Relaxed surfaces of Zr2PbO6 (P21/c)

Miller indices refer to the conventional cell with roughly a = 15.6 Å, b = 5.3 Å, c = 5.4 Å, beta = 99.2°. A slab's termination, or an adsorbate's site, needn't be the most stable one. Unless it was free, the lattice is the bulk crystal's, which may come from another functional.

A (31-1) slab with H added as an adsorbate (1 H, 72 O, 12 Pb and 24 Zr atoms, net moment 1 μB), relaxed in r2SCAN with the first 36 atoms held:
109
Lattice="7.5585 0 0 2.6762 18.4202 0 0 0 23.9456" pbc="T T F"
O 7.35 6.026 6.295
O 2.994 11.904 6.317
O 6.487 18.272 6.287
O 5.961 15.227 6.635
O 2.508 2.408 6.778
O 6.395 2.738 6.813
O 2.342 8.878 6.825
O 5.947 8.693 6.867
O 9.331 14.848 6.858
Zr 4.522 1.431 7.244
O 4.553 5.8 7.17
Pb 3.71 13.67 7.219
O 6.372 0.319 7.274
Zr 7.97 7.587 7.276
O 7.946 11.78 7.298
O 5.558 12.535 7.297
Pb 7.392 13.878 7.322
O 3.903 18.084 7.406
Zr 0.533 1.657 7.5
Zr 3.998 7.86 7.491
Pb 2.793 4.484 7.624
O 2.197 6.529 7.556
Zr 5.733 17.054 7.65
Pb 6.367 4.711 7.68
Zr 6.218 10.578 7.755
Zr 2.206 10.781 7.764
Zr 9.696 16.859 7.755
O 3.879 15.598 8.212
O 0.864 3.79 8.281
O 4.259 10.008 8.336
O 7.751 16.394 8.347
O 7.915 9.522 8.433
O 4.377 3.311 8.459
O 3.758 0.441 8.787
O 6.942 6.621 8.768
O 2.728 12.621 8.814
O 0.252 1.607 9.477
O 3.837 7.776 9.467
O 7.07 13.872 9.47
O 6.202 10.999 9.84
O 9.909 17.235 9.769
O 6.423 4.208 9.903
O 2.734 4.835 10.001
O 2.293 10.463 10.036
O 5.648 16.742 9.979
Zr 0.934 3.483 10.404
Zr 4.359 9.667 10.431
Pb 7.703 15.767 10.418
O 2.67 2.372 10.636
Zr 4.513 3.614 10.61
Zr 7.929 9.829 10.632
Pb 3.823 15.868 10.624
O 6.095 8.661 10.733
O 4.375 13.801 10.715
Zr 3.415 0.441 10.831
O 5.211 1.692 10.836
O 8.573 7.802 10.757
Zr 2.543 12.609 10.802
O 9.501 14.669 10.801
Pb 6.714 6.603 10.854
Pb 2.815 6.699 11.04
Zr 6.132 12.786 10.994
Zr 6.915 0.527 11.079
O 8.188 11.966 11.398
O 7.835 17.648 11.381
O 4.891 5.713 11.472
O 4.14 18.285 11.479
O 4.265 11.464 11.58
O 8.236 5.213 11.678
O 7.586 2.439 11.974
O 3.468 8.585 11.978
O 6.596 14.684 11.951
O 7.706 9.807 12.631
O 4.107 3.624 12.66
O 3.507 15.947 12.782
O 3.502 0.681 13.041
O 2.546 12.896 13.021
O 2.808 6.114 13.116
O 6.227 12.417 13.076
O 7.048 0.26 13.215
O 6.67 6.852 13.195
Pb 4.289 17.864 13.621
Zr 0.854 5.61 13.69
Zr 8.253 11.61 13.686
Zr 4.276 11.85 13.677
Zr 4.834 5.435 13.768
O 8.274 15.85 13.77
Zr 6.45 14.565 13.929
Zr 7.351 2.41 13.956
O 6.655 4.413 14.03
Zr 2.374 14.749 14.048
Pb 3.109 8.559 14.113
O 2.523 10.644 14.127
Zr 3.387 2.656 14.221
O 1.509 3.731 14.189
Pb 6.733 8.742 14.245
O 4.923 9.939 14.152
Pb 7.787 17.993 14.173
O 5.786 16.533 14.401
O 4.545 13.71 14.545
O 1.187 7.592 14.604
O 8.101 13.506 14.61
O 1.5 1.301 14.685
O 5.416 1.888 14.689
O 4.664 7.302 14.782
O 7.477 10.489 15.144
O 4.035 4.281 15.152
O 2.91 15.881 15.607
H 3.714 15.701 16.104

A (31-1) slab with H added as an adsorbate (1 H, 72 O, 12 Pb and 24 Zr atoms, net moment 1 μB), relaxed in r2SCAN with the first 36 atoms held:
109
Lattice="7.5585 0 0 2.6762 18.4202 0 0 0 23.9456" pbc="T T F"
O 7.35 6.026 6.295
O 2.994 11.904 6.317
O 6.487 18.272 6.287
O 5.961 15.227 6.635
O 2.508 2.408 6.778
O 6.395 2.738 6.813
O 2.342 8.878 6.825
O 5.947 8.693 6.867
O 9.331 14.848 6.858
Zr 4.522 1.431 7.244
O 4.553 5.8 7.17
Pb 3.71 13.67 7.219
O 6.372 0.319 7.274
Zr 7.97 7.587 7.276
O 7.946 11.78 7.298
O 5.558 12.535 7.297
Pb 7.392 13.878 7.322
O 3.903 18.084 7.406
Zr 0.533 1.657 7.5
Zr 3.998 7.86 7.491
Pb 2.793 4.484 7.624
O 2.197 6.529 7.556
Zr 5.733 17.054 7.65
Pb 6.367 4.711 7.68
Zr 6.218 10.578 7.755
Zr 2.206 10.781 7.764
Zr 9.696 16.859 7.755
O 3.879 15.598 8.212
O 0.864 3.79 8.281
O 4.259 10.008 8.336
O 7.751 16.394 8.347
O 7.915 9.522 8.433
O 4.377 3.311 8.459
O 3.758 0.441 8.787
O 6.942 6.621 8.768
O 2.728 12.621 8.814
O 0.293 1.595 9.479
O 3.851 7.775 9.468
O 7.019 13.894 9.458
O 6.205 11.008 9.845
O 9.895 17.256 9.769
O 6.427 4.172 9.885
O 2.746 4.821 9.976
O 5.62 16.769 9.967
O 2.306 10.465 10.065
Zr 0.937 3.504 10.392
Zr 4.369 9.677 10.438
Pb 7.697 15.759 10.399
Zr 4.526 3.596 10.597
Pb 3.816 15.825 10.571
O 2.661 2.375 10.674
O 6.116 8.679 10.736
Zr 7.933 9.848 10.689
O 4.4 13.779 10.684
O 9.495 14.655 10.658
Zr 3.343 0.434 10.818
O 5.209 1.661 10.785
O 8.596 7.818 10.773
Zr 2.561 12.609 10.813
Pb 6.737 6.633 10.862
Zr 6.925 0.538 11.035
Pb 2.82 6.69 11.018
Zr 6.147 12.788 11.005
O 4.898 5.698 11.431
O 8.189 12.003 11.375
O 7.796 17.628 11.442
O 8.247 5.19 11.643
O 4.299 11.454 11.611
O 4.114 18.283 11.585
O 7.561 2.452 11.973
O 3.516 8.55 11.981
O 6.652 14.711 11.97
O 4.208 3.592 12.683
O 7.727 9.852 12.689
O 3.512 15.842 12.664
O 3.519 0.775 12.959
O 2.836 5.978 13.047
O 2.594 12.965 13.002
O 6.672 6.717 13.123
O 6.235 12.499 13.11
O 6.96 0.281 13.172
Zr 4.922 5.505 13.642
Zr 0.878 5.61 13.661
Zr 8.292 11.697 13.693
Zr 4.282 11.894 13.695
Pb 4.1 17.715 13.76
Pb 7.729 17.975 13.833
Zr 7.34 2.39 13.936
O 8.291 15.952 13.926
Zr 6.499 14.614 13.95
Zr 3.327 2.527 14.092
O 1.556 3.7 14.106
Pb 3.171 8.601 14.109
O 2.535 10.685 14.09
O 6.656 4.36 14.198
O 4.899 9.98 14.235
Zr 2.526 14.853 14.176
O 5.938 16.693 14.245
Pb 6.841 8.84 14.482
O 1.475 1.287 14.595
O 1.331 7.531 14.566
O 8.183 13.638 14.603
O 4.537 13.799 14.589
O 5.317 1.641 14.711
O 4.559 7.15 14.765
O 7.531 10.785 15.219
O 3.132 16.444 15.159
O 4.092 4.158 15.259
H 4.831 3.964 15.844

A (31-1) slab with H added as an adsorbate (1 H, 72 O, 12 Pb and 24 Zr atoms, net moment 1 μB), relaxed in r2SCAN with the first 36 atoms held:
109
Lattice="7.5585 0 0 2.6762 18.4202 0 0 0 23.9456" pbc="T T F"
O 7.35 6.026 6.295
O 2.994 11.904 6.317
O 6.487 18.272 6.287
O 5.961 15.227 6.635
O 2.508 2.408 6.778
O 6.395 2.738 6.813
O 2.342 8.878 6.825
O 5.947 8.693 6.867
O 9.331 14.848 6.858
Zr 4.522 1.431 7.244
O 4.553 5.8 7.17
Pb 3.71 13.67 7.219
O 6.372 0.319 7.274
Zr 7.97 7.587 7.276
O 7.946 11.78 7.298
O 5.558 12.535 7.297
Pb 7.392 13.878 7.322
O 3.903 18.084 7.406
Zr 0.533 1.657 7.5
Zr 3.998 7.86 7.491
Pb 2.793 4.484 7.624
O 2.197 6.529 7.556
Zr 5.733 17.054 7.65
Pb 6.367 4.711 7.68
Zr 6.218 10.578 7.755
Zr 2.206 10.781 7.764
Zr 9.696 16.859 7.755
O 3.879 15.598 8.212
O 0.864 3.79 8.281
O 4.259 10.008 8.336
O 7.751 16.394 8.347
O 7.915 9.522 8.433
O 4.377 3.311 8.459
O 3.758 0.441 8.787
O 6.942 6.621 8.768
O 2.728 12.621 8.814
O 0.254 1.61 9.471
O 3.873 7.759 9.471
O 7.068 13.871 9.467
O 6.23 11.007 9.846
O 9.894 17.246 9.764
O 6.414 4.184 9.895
O 2.692 4.833 10.013
O 2.313 10.465 10.041
O 5.636 16.758 9.964
Zr 0.908 3.51 10.403
Zr 4.363 9.667 10.443
Pb 7.71 15.757 10.399
O 2.642 2.362 10.6
Zr 4.487 3.585 10.593
Zr 7.961 9.832 10.649
Pb 3.831 15.827 10.571
O 8.568 7.792 10.735
O 4.431 13.769 10.654
O 9.516 14.66 10.676
Zr 3.334 0.44 10.825
O 5.194 1.67 10.839
O 6.123 8.696 10.789
Zr 2.581 12.616 10.815
Pb 6.668 6.622 10.864
Zr 6.93 0.531 11.036
Zr 6.167 12.781 11.011
Pb 2.801 6.702 11.06
O 4.838 5.651 11.439
O 8.224 11.968 11.426
O 7.801 17.626 11.432
O 4.103 18.278 11.545
O 4.304 11.448 11.617
O 8.183 5.219 11.685
O 7.591 2.422 11.976
O 3.49 8.571 11.967
O 6.673 14.687 11.97
O 4.036 3.577 12.655
O 7.957 9.767 12.675
O 3.607 15.843 12.668
O 3.455 0.714 12.992
O 2.655 13.007 12.966
O 6.49 6.839 13.147
O 6.283 12.453 13.116
O 6.982 0.244 13.165
O 2.752 6.139 13.175
Zr 4.775 5.325 13.716
Zr 8.309 5.573 13.702
Zr 8.341 11.684 13.712
Zr 4.309 11.906 13.704
Pb 4.173 17.738 13.751
Pb 7.73 17.967 13.813
Zr 7.31 2.345 13.944
O 8.342 15.93 13.862
O 6.581 4.328 14.002
Zr 6.544 14.598 13.951
O 4.98 9.847 14.125
Zr 3.295 2.584 14.216
O 1.447 3.711 14.2
Pb 3.037 8.612 14.155
Pb 6.827 8.773 14.227
Zr 2.562 14.874 14.161
O 2.616 10.869 14.299
O 5.986 16.653 14.287
O 1.453 1.285 14.643
O 8.211 13.594 14.624
O 4.597 13.777 14.585
O 5.324 1.619 14.666
O 8.44 7.41 14.772
O 4.019 4.176 15.149
O 4.702 7.031 15.103
O 7.518 10.569 15.123
O 3.182 16.444 15.138
H 4.377 6.769 15.974

A (31-1) slab with H added as an adsorbate (1 H, 72 O, 12 Pb and 24 Zr atoms, net moment 1 μB), relaxed in r2SCAN with the first 36 atoms held:
109
Lattice="7.5585 0 0 2.6762 18.4202 0 0 0 23.9456" pbc="T T F"
O 7.35 6.026 6.295
O 2.994 11.904 6.317
O 6.487 18.272 6.287
O 5.961 15.227 6.635
O 2.508 2.408 6.778
O 6.395 2.738 6.813
O 2.342 8.878 6.825
O 5.947 8.693 6.867
O 9.331 14.848 6.858
Zr 4.522 1.431 7.244
O 4.553 5.8 7.17
Pb 3.71 13.67 7.219
O 6.372 0.319 7.274
Zr 7.97 7.587 7.276
O 7.946 11.78 7.298
O 5.558 12.535 7.297
Pb 7.392 13.878 7.322
O 3.903 18.084 7.406
Zr 0.533 1.657 7.5
Zr 3.998 7.86 7.491
Pb 2.793 4.484 7.624
O 2.197 6.529 7.556
Zr 5.733 17.054 7.65
Pb 6.367 4.711 7.68
Zr 6.218 10.578 7.755
Zr 2.206 10.781 7.764
Zr 9.696 16.859 7.755
O 3.879 15.598 8.212
O 0.864 3.79 8.281
O 4.259 10.008 8.336
O 7.751 16.394 8.347
O 7.915 9.522 8.433
O 4.377 3.311 8.459
O 3.758 0.441 8.787
O 6.942 6.621 8.768
O 2.728 12.621 8.814
O 0.252 1.609 9.47
O 3.844 7.767 9.471
O 7.068 13.865 9.47
O 9.885 17.251 9.764
O 6.412 4.226 9.922
O 6.232 11.004 9.854
O 2.713 4.833 9.98
O 5.641 16.752 9.964
O 2.296 10.469 10.051
Zr 0.933 3.506 10.405
Pb 7.711 15.761 10.397
Zr 4.363 9.644 10.45
O 2.647 2.358 10.608
Zr 4.477 3.602 10.605
Pb 3.824 15.852 10.581
Zr 7.943 9.796 10.673
O 4.423 13.784 10.668
O 9.517 14.664 10.667
Zr 3.342 0.438 10.829
O 5.195 1.674 10.834
Pb 6.688 6.558 10.836
O 8.585 7.806 10.76
O 6.121 8.664 10.754
Zr 2.586 12.619 10.793
Zr 6.923 0.543 11.04
Zr 6.152 12.782 11
Pb 2.807 6.696 11.084
O 4.795 5.672 11.442
O 8.226 11.965 11.432
O 7.8 17.624 11.443
O 4.106 18.256 11.54
O 4.296 11.463 11.602
O 8.281 5.184 11.667
O 7.597 2.415 11.977
O 3.506 8.589 12.001
O 6.681 14.684 11.97
O 4.037 3.59 12.652
O 7.776 9.828 12.744
O 3.593 15.837 12.682
O 3.453 0.722 12.992
O 6.638 6.755 12.98
O 2.581 12.998 12.969
O 6.275 12.464 13.113
O 6.981 0.238 13.17
O 2.752 6.165 13.222
Zr 8.378 11.736 13.6
Zr 4.798 5.386 13.743
Zr 8.334 5.582 13.708
Zr 4.295 11.892 13.682
Pb 4.168 17.751 13.758
Pb 7.724 17.974 13.821
Zr 6.522 14.595 13.946
O 8.325 15.917 13.896
Zr 7.315 2.359 13.95
O 6.59 4.338 14.017
Zr 3.305 2.614 14.217
O 1.451 3.695 14.212
Pb 3.106 8.555 14.222
Pb 6.662 8.637 14.211
O 5.01 10.005 14.212
O 2.563 10.834 14.213
Zr 2.556 14.888 14.175
O 5.973 16.652 14.279
O 8.168 13.551 14.642
O 4.571 13.767 14.579
O 1.452 1.281 14.653
O 5.327 1.62 14.672
O 4.881 7.274 14.759
O 8.327 7.406 14.806
O 4.032 4.211 15.139
O 7.575 10.537 15.227
O 3.181 16.443 15.154
H 7.171 10.876 16.029

A (31-1) slab with H added as an adsorbate (1 H, 72 O, 12 Pb and 24 Zr atoms, net moment 1 μB), relaxed in r2SCAN with the first 36 atoms held:
109
Lattice="7.5585 0 0 2.6762 18.4202 0 0 0 23.9456" pbc="T T F"
O 7.35 6.026 6.295
O 2.994 11.904 6.317
O 6.487 18.272 6.287
O 5.961 15.227 6.635
O 2.508 2.408 6.778
O 6.395 2.738 6.813
O 2.342 8.878 6.825
O 5.947 8.693 6.867
O 9.331 14.848 6.858
Zr 4.522 1.431 7.244
O 4.553 5.8 7.17
Pb 3.71 13.67 7.219
O 6.372 0.319 7.274
Zr 7.97 7.587 7.276
O 7.946 11.78 7.298
O 5.558 12.535 7.297
Pb 7.392 13.878 7.322
O 3.903 18.084 7.406
Zr 0.533 1.657 7.5
Zr 3.998 7.86 7.491
Pb 2.793 4.484 7.624
O 2.197 6.529 7.556
Zr 5.733 17.054 7.65
Pb 6.367 4.711 7.68
Zr 6.218 10.578 7.755
Zr 2.206 10.781 7.764
Zr 9.696 16.859 7.755
O 3.879 15.598 8.212
O 0.864 3.79 8.281
O 4.259 10.008 8.336
O 7.751 16.394 8.347
O 7.915 9.522 8.433
O 4.377 3.311 8.459
O 3.758 0.441 8.787
O 6.942 6.621 8.768
O 2.728 12.621 8.814
O 0.252 1.609 9.469
O 3.845 7.768 9.47
O 7.061 13.864 9.471
O 9.887 17.249 9.763
O 6.413 4.228 9.924
O 6.229 11.003 9.855
O 2.714 4.833 9.979
O 5.639 16.751 9.964
O 2.298 10.47 10.051
Zr 0.933 3.505 10.405
Zr 4.366 9.647 10.449
Pb 7.708 15.756 10.398
O 2.647 2.358 10.609
Zr 4.477 3.602 10.606
Pb 3.824 15.845 10.577
Zr 7.943 9.795 10.668
O 4.422 13.779 10.674
O 9.515 14.659 10.668
Zr 3.342 0.438 10.829
O 5.195 1.674 10.833
Pb 6.688 6.556 10.836
O 8.583 7.803 10.755
O 6.118 8.663 10.757
Zr 2.587 12.614 10.795
Zr 6.923 0.541 11.039
Zr 6.153 12.777 11.011
Pb 2.805 6.694 11.083
O 4.794 5.674 11.446
O 8.224 11.967 11.434
O 7.799 17.623 11.439
O 4.106 18.261 11.541
O 4.298 11.459 11.613
O 8.286 5.183 11.67
O 7.594 2.416 11.976
O 3.499 8.59 11.995
O 6.678 14.683 11.974
O 4.035 3.593 12.653
O 7.783 9.829 12.731
O 3.579 15.841 12.674
O 3.456 0.725 12.99
O 6.646 6.756 12.979
O 2.581 12.972 12.968
O 6.282 12.462 13.129
O 6.979 0.239 13.167
O 2.748 6.177 13.23
Zr 8.381 11.735 13.609
Zr 4.8 5.384 13.747
Zr 8.333 5.582 13.713
Zr 4.294 11.894 13.698
Pb 4.163 17.748 13.755
Pb 7.722 17.976 13.821
Zr 7.314 2.358 13.948
O 8.321 15.927 13.9
O 6.59 4.337 14.019
Zr 6.528 14.597 13.951
O 5.019 9.99 14.147
Zr 3.304 2.613 14.215
O 1.452 3.695 14.208
Pb 3.134 8.557 14.209
Pb 6.67 8.638 14.202
Zr 2.555 14.889 14.173
O 2.563 10.859 14.321
O 5.967 16.652 14.273
O 1.451 1.28 14.649
O 8.191 13.569 14.628
O 4.566 13.777 14.569
O 5.327 1.621 14.672
O 4.889 7.273 14.76
O 8.309 7.4 14.832
O 4.03 4.208 15.14
O 7.518 10.554 15.241
O 3.174 16.44 15.153
H 8.117 10.405 15.979

A (31-1) slab with H added as an adsorbate (1 H, 72 O, 12 Pb and 24 Zr atoms, net moment 1 μB), relaxed in r2SCAN with the first 36 atoms held:
109
Lattice="7.5585 0 0 2.6762 18.4202 0 0 0 23.9456" pbc="T T F"
O 7.35 6.026 6.295
O 2.994 11.904 6.317
O 6.487 18.272 6.287
O 5.961 15.227 6.635
O 2.508 2.408 6.778
O 6.395 2.738 6.813
O 2.342 8.878 6.825
O 5.947 8.693 6.867
O 9.331 14.848 6.858
Zr 4.522 1.431 7.244
O 4.553 5.8 7.17
Pb 3.71 13.67 7.219
O 6.372 0.319 7.274
Zr 7.97 7.587 7.276
O 7.946 11.78 7.298
O 5.558 12.535 7.297
Pb 7.392 13.878 7.322
O 3.903 18.084 7.406
Zr 0.533 1.657 7.5
Zr 3.998 7.86 7.491
Pb 2.793 4.484 7.624
O 2.197 6.529 7.556
Zr 5.733 17.054 7.65
Pb 6.367 4.711 7.68
Zr 6.218 10.578 7.755
Zr 2.206 10.781 7.764
Zr 9.696 16.859 7.755
O 3.879 15.598 8.212
O 0.864 3.79 8.281
O 4.259 10.008 8.336
O 7.751 16.394 8.347
O 7.915 9.522 8.433
O 4.377 3.311 8.459
O 3.758 0.441 8.787
O 6.942 6.621 8.768
O 2.728 12.621 8.814
O 0.252 1.606 9.469
O 3.837 7.765 9.465
O 7.066 13.871 9.48
O 9.884 17.245 9.766
O 6.417 4.207 9.918
O 6.226 11.021 9.852
O 2.722 4.83 9.982
O 2.296 10.475 10.047
O 5.644 16.748 9.972
Zr 0.932 3.515 10.404
Pb 7.713 15.762 10.395
Zr 4.359 9.645 10.45
O 2.652 2.361 10.614
Zr 4.486 3.616 10.605
Pb 3.823 15.831 10.569
O 8.586 7.797 10.728
O 6.11 8.667 10.71
Zr 7.939 9.808 10.67
O 4.43 13.79 10.691
O 9.516 14.666 10.678
Zr 3.361 0.451 10.809
O 5.198 1.669 10.835
Pb 6.7 6.583 10.846
Zr 2.561 12.589 10.81
Zr 6.926 0.546 11.033
Zr 6.171 12.776 11.019
Pb 2.804 6.697 11.082
O 4.812 5.675 11.443
O 8.209 11.951 11.457
O 7.809 17.621 11.46
O 4.116 18.279 11.497
O 4.291 11.461 11.608
O 8.283 5.184 11.664
O 7.601 2.409 11.979
O 3.493 8.579 11.987
O 6.699 14.714 11.998
O 4.064 3.583 12.654
O 7.747 9.745 12.688
O 3.485 15.923 12.708
O 2.671 13.078 12.929
O 3.444 0.696 13.002
O 6.645 6.76 13.002
O 6.244 12.507 13.146
O 7.011 0.227 13.178
O 2.77 6.144 13.215
Zr 4.821 5.418 13.737
Zr 8.345 5.585 13.716
Zr 4.286 11.889 13.691
Pb 4.211 17.805 13.663
Zr 8.227 11.559 13.774
Pb 7.737 17.979 13.826
Zr 7.325 2.367 13.95
O 6.601 4.331 14.021
Zr 6.552 14.589 13.962
O 8.365 15.957 14.026
O 4.956 9.992 14.109
Zr 2.541 14.757 14.085
Zr 3.326 2.643 14.225
O 1.463 3.676 14.218
Pb 3.119 8.58 14.22
O 2.545 10.884 14.228
Pb 6.673 8.65 14.295
O 5.938 16.639 14.3
O 8.226 13.57 14.596
O 4.532 13.843 14.607
O 1.455 1.257 14.672
O 5.336 1.609 14.669
O 4.896 7.282 14.775
O 8.349 7.348 14.827
O 4.05 4.22 15.14
O 7.459 10.462 15.169
O 3.243 16.404 15.32
H 4.009 16.234 15.88

A (31-1) slab (72 O, 12 Pb and 24 Zr atoms), relaxed in r2SCAN with the first 36 atoms held:
108
Lattice="7.5585 0 0 2.6762 18.4202 0 0 0 23.9456" pbc="T T F"
O 7.35 6.026 6.295
O 2.994 11.904 6.317
O 6.487 18.272 6.287
O 5.961 15.227 6.635
O 2.508 2.408 6.778
O 6.395 2.738 6.813
O 2.342 8.878 6.825
O 5.947 8.693 6.867
O 9.331 14.848 6.858
Zr 4.522 1.431 7.244
O 4.553 5.8 7.17
Pb 3.71 13.67 7.219
O 6.372 0.319 7.274
Zr 7.97 7.587 7.276
O 7.946 11.78 7.298
O 5.558 12.535 7.297
Pb 7.392 13.878 7.322
O 3.903 18.084 7.406
Zr 0.533 1.657 7.5
Zr 3.998 7.86 7.491
Pb 2.793 4.484 7.624
O 2.197 6.529 7.556
Zr 5.733 17.054 7.65
Pb 6.367 4.711 7.68
Zr 6.218 10.578 7.755
Zr 2.206 10.781 7.764
Zr 9.696 16.859 7.755
O 3.879 15.598 8.212
O 0.864 3.79 8.281
O 4.259 10.008 8.336
O 7.751 16.394 8.347
O 7.915 9.522 8.433
O 4.377 3.311 8.459
O 3.758 0.441 8.787
O 6.942 6.621 8.768
O 2.728 12.621 8.814
O 0.266 1.608 9.474
O 3.854 7.772 9.472
O 7.051 13.876 9.464
O 6.218 11 9.843
O 9.893 17.246 9.764
O 6.416 4.192 9.897
O 2.72 4.831 10.012
O 2.308 10.465 10.044
O 5.636 16.757 9.965
Zr 0.918 3.502 10.405
Zr 4.364 9.671 10.439
Pb 7.704 15.757 10.401
O 2.648 2.367 10.623
Zr 4.507 3.595 10.616
Zr 7.948 9.834 10.634
Pb 3.827 15.84 10.581
O 4.415 13.779 10.677
O 9.508 14.658 10.693
Zr 3.339 0.441 10.83
O 5.198 1.669 10.823
O 8.571 7.798 10.757
O 6.105 8.675 10.768
Zr 2.572 12.621 10.814
Pb 6.695 6.614 10.864
Zr 6.927 0.533 11.041
Pb 2.818 6.698 11.045
Zr 6.156 12.784 11.007
O 8.212 11.989 11.403
O 7.803 17.625 11.434
O 4.885 5.7 11.481
O 4.303 11.455 11.603
O 4.107 18.266 11.55
O 8.189 5.21 11.682
O 7.579 2.429 11.972
O 3.47 8.579 11.983
O 6.666 14.683 11.974
O 7.786 9.835 12.633
O 4.091 3.594 12.659
O 3.582 15.835 12.677
O 3.471 0.725 12.987
O 2.606 12.933 13.014
O 2.771 6.063 13.101
O 6.262 12.447 13.11
O 6.981 0.246 13.165
O 6.641 6.856 13.234
Zr 0.826 5.598 13.69
Zr 8.313 11.673 13.683
Zr 4.302 11.878 13.691
Zr 4.79 5.403 13.797
Pb 4.156 17.745 13.765
Pb 7.729 17.971 13.821
Zr 7.313 2.379 13.946
O 8.324 15.926 13.886
O 6.619 4.372 14.044
Zr 6.521 14.596 13.955
Pb 3.129 8.576 14.124
O 4.963 9.919 14.147
O 2.574 10.674 14.148
Zr 3.323 2.605 14.201
O 1.474 3.716 14.17
Pb 6.809 8.783 14.229
Zr 2.55 14.869 14.167
O 5.968 16.656 14.277
O 1.452 1.297 14.633
O 1.19 7.606 14.59
O 8.178 13.577 14.619
O 4.574 13.761 14.579
O 5.338 1.628 14.67
O 4.562 7.228 14.813
O 7.526 10.548 15.13
O 3.17 16.428 15.149
O 4.035 4.184 15.158
